Relaxed crystal structures

TlTiSe2 (R3m), relaxed in r2SCAN+rVV10:
{"group": "R3m", "cell": {"a": 3.603, "c": 24.957}, "sites": [["Ti", "3a", 0, 0, 0], ["Tl", "3a", 0, 0, 0.1649], ["Se", "3a", 0, 0, 0.3941], ["Se", "3a", 0, 0, 0.6058]]}

Ti2TlC (P63/mmc), relaxed in r2SCAN+rVV10:
{"group": "P6_3/mmc", "cell": {"a": 3.151, "c": 14.058}, "sites": [["C", "2a", 0, 0, 0], ["Tl", "2d", "1/3", "2/3", 0.75], ["Ti", "4f", "1/3", "2/3", 0.0781]]}

TlNbSe2 (P-6m2), relaxed in r2SCAN+rVV10:
{"group": "P-6m2", "cell": {"a": 3.513, "c": 8.472}, "sites": [["Tl", "1c", "1/3", "2/3", 0], ["Nb", "1d", "1/3", "2/3", 0.5], ["Se", "2g", 0, 0, 0.3051]]}

TlTiS2 (R3m), relaxed in r2SCAN+rVV10:
{"group": "R3m", "cell": {"a": 3.436, "c": 24.412}, "sites": [["Ti", "3a", 0, 0, 0], ["Tl", "3a", 0, 0, 0.165], ["S", "3a", 0, 0, 0.3917], ["S", "3a", 0, 0, 0.6082]]}

Ca3Tl (Fm-3m), relaxed in r2SCAN+rVV10:
{"group": "Fm-3m", "cell": {"a": 8}, "sites": [["Tl", "4a", 0, 0, 0], ["Ca", "4b", 0.5, 0.5, 0.5], ["Ca", "8c", 0.25, 0.25, 0.25]]}

SrCa2Tl (I-4), relaxed in r2SCAN+rVV10:
{"group": "I-4", "cell": {"a": 13.293, "c": 6.796}, "sites": [["Ca", "8g", 0.0818, 0.1137, 0.2557], ["Sr", "8g", 0.3589, 0.0296, 0.9804], ["Ca", "8g", 0.168, 0.2187, 0.7308], ["Tl", "8g", 0.2869, 0.0509, 0.4805]]}

Ba2SrTl (I4/m), relaxed in r2SCAN+rVV10:
{"group": "I4/m", "cell": {"a": 13.614, "c": 7.772}, "sites": [["Ba", "16i", 0.1104, 0.1804, 0.2457], ["Sr", "8h", 0.0624, 0.6202, 0], ["Tl", "8h", 0.1914, 0.403, 0]]}

Ca2LaTl (I-4), relaxed in r2SCAN+rVV10:
{"group": "I-4", "cell": {"a": 13.01, "c": 6.731}, "sites": [["Ca", "8g", 0.0948, 0.0997, 0.2496], ["La", "8g", 0.3592, 0.0045, 0.9951], ["Ca", "8g", 0.1956, 0.2044, 0.7239], ["Tl", "8g", 0.2901, 0.0077, 0.4952]]}

Sr2CaTl (I-4), relaxed in r2SCAN+rVV10:
{"group": "I-4", "cell": {"a": 13.478, "c": 7.095}, "sites": [["Sr", "8g", 0.0866, 0.1276, 0.2538], ["Ca", "8g", 0.372, 0.038, 0.9628], ["Sr", "8g", 0.1541, 0.224, 0.7407], ["Tl", "8g", 0.3007, 0.061, 0.4939]]}

BaCa2Tl (I-4), relaxed in r2SCAN+rVV10:
{"group": "I-4", "cell": {"a": 13.451, "c": 6.993}, "sites": [["Ca", "8g", 0.0815, 0.1116, 0.2566], ["Ba", "8g", 0.3556, 0.027, 0.9791], ["Ca", "8g", 0.1691, 0.2174, 0.7243], ["Tl", "8g", 0.2801, 0.0486, 0.4783]]}

SrCa2Tl (I-4), relaxed in PBE:
{"group": "I-4", "cell": {"a": 13.502, "c": 6.797}, "sites": [["Ca", "8g", 0.0819, 0.1114, 0.2537], ["Sr", "8g", 0.3585, 0.0281, 0.9821], ["Ca", "8g", 0.1716, 0.2176, 0.7328], ["Tl", "8g", 0.2862, 0.0474, 0.4807]]}
